Relaxed crystal structures

YbRhGe (Pnma), relaxed in r2SCAN:
{"group": "Pnma", "cell": {"a": 7.027, "b": 4.304, "c": 7.299}, "sites": [["Yb", "4c", -0.0002, 0.25, 0.1876], ["Rh", "4c", 0.3485, 0.25, 0.9328], ["Ge", "4c", 0.2039, 0.25, 0.6072]]}

CaRhGe (Pnma), relaxed in r2SCAN:
{"group": "Pnma", "cell": {"a": 7.233, "b": 4.388, "c": 7.135}, "sites": [["Ca", "4c", 0.0067, 0.25, 0.1833], ["Rh", "4c", 0.3545, 0.25, 0.9293], ["Ge", "4c", 0.196, 0.25, 0.6072]]}

SrRhGe (Pnma), relaxed in r2SCAN:
{"group": "Pnma", "cell": {"a": 7.553, "b": 4.598, "c": 7.169}, "sites": [["Sr", "4c", 0.0129, 0.25, 0.177], ["Rh", "4c", 0.3585, 0.25, 0.9228], ["Ge", "4c", 0.1863, 0.25, 0.6077]]}

SrRhGe (Pnma), relaxed in r2SCAN:
{"group": "Pnma", "cell": {"a": 5.795, "b": 4.479, "c": 11.431}, "sites": [["Sr", "4c", 0.3828, 0.25, 0.1412], ["Rh", "4c", 0.8964, 0.25, 0.0552], ["Ge", "4c", 0.1336, 0.25, 0.8764]]}

BaRhGe (Pnma), relaxed in r2SCAN:
{"group": "Pnma", "cell": {"a": 5.993, "b": 4.516, "c": 12.142}, "sites": [["Ba", "4c", 0.3853, 0.25, 0.1421], ["Rh", "4c", 0.9019, 0.25, 0.0523], ["Ge", "4c", 0.1231, 0.25, 0.8825]]}

RaRhGe (Pnma), relaxed in r2SCAN:
{"group": "Pnma", "cell": {"a": 6.17, "b": 4.544, "c": 12.454}, "sites": [["Ra", "4c", 0.3858, 0.25, 0.1426], ["Rh", "4c", 0.9026, 0.25, 0.0508], ["Ge", "4c", 0.1209, 0.25, 0.8874]]}

KRhGe (Pnma), relaxed in r2SCAN:
{"group": "Pnma", "cell": {"a": 6.307, "b": 4.548, "c": 12.089}, "sites": [["K", "4c", 0.4037, 0.25, 0.1468], ["Rh", "4c", 0.9185, 0.25, 0.0602], ["Ge", "4c", 0.1175, 0.25, 0.8952]]}

AcRhGe (Pnma), relaxed in r2SCAN:
{"group": "Pnma", "cell": {"a": 7.689, "b": 4.791, "c": 7.218}, "sites": [["Ac", "4c", 0.0257, 0.25, 0.1788], ["Rh", "4c", 0.3566, 0.25, 0.9197], ["Ge", "4c", 0.1861, 0.25, 0.6075]]}

CeRhGe (Pnma), relaxed in r2SCAN:
{"group": "Pnma", "cell": {"a": 7.48, "b": 4.454, "c": 7.022}, "sites": [["Ce", "4c", 0.0147, 0.25, 0.1724], ["Rh", "4c", 0.3657, 0.25, 0.9318], ["Ge", "4c", 0.1981, 0.25, 0.6122]]}

LaRhGe (Pnma), relaxed in r2SCAN:
{"group": "Pnma", "cell": {"a": 5.408, "b": 4.418, "c": 11.219}, "sites": [["La", "4c", 0.3666, 0.25, 0.1329], ["Rh", "4c", 0.8729, 0.25, 0.0547], ["Ge", "4c", 0.1306, 0.25, 0.854]]}

LaRhGe (P213), relaxed in r2SCAN:
{"group": "P2_13", "cell": {"a": 6.484}, "sites": [["La", "4a", 0.1361, 0.1361, 0.1361], ["Rh", "4a", 0.4322, 0.4322, 0.4322], ["Ge", "4a", 0.8363, 0.8363, 0.8363]]}

LaRhGe (Pnma), relaxed in PBEsol:
{"group": "Pnma", "cell": {"a": 7.279, "b": 4.564, "c": 7.222}, "sites": [["La", "4c", 0.0293, 0.25, 0.1845], ["Rh", "4c", 0.3119, 0.25, 0.9116], ["Ge", "4c", 0.1726, 0.25, 0.5873]]}
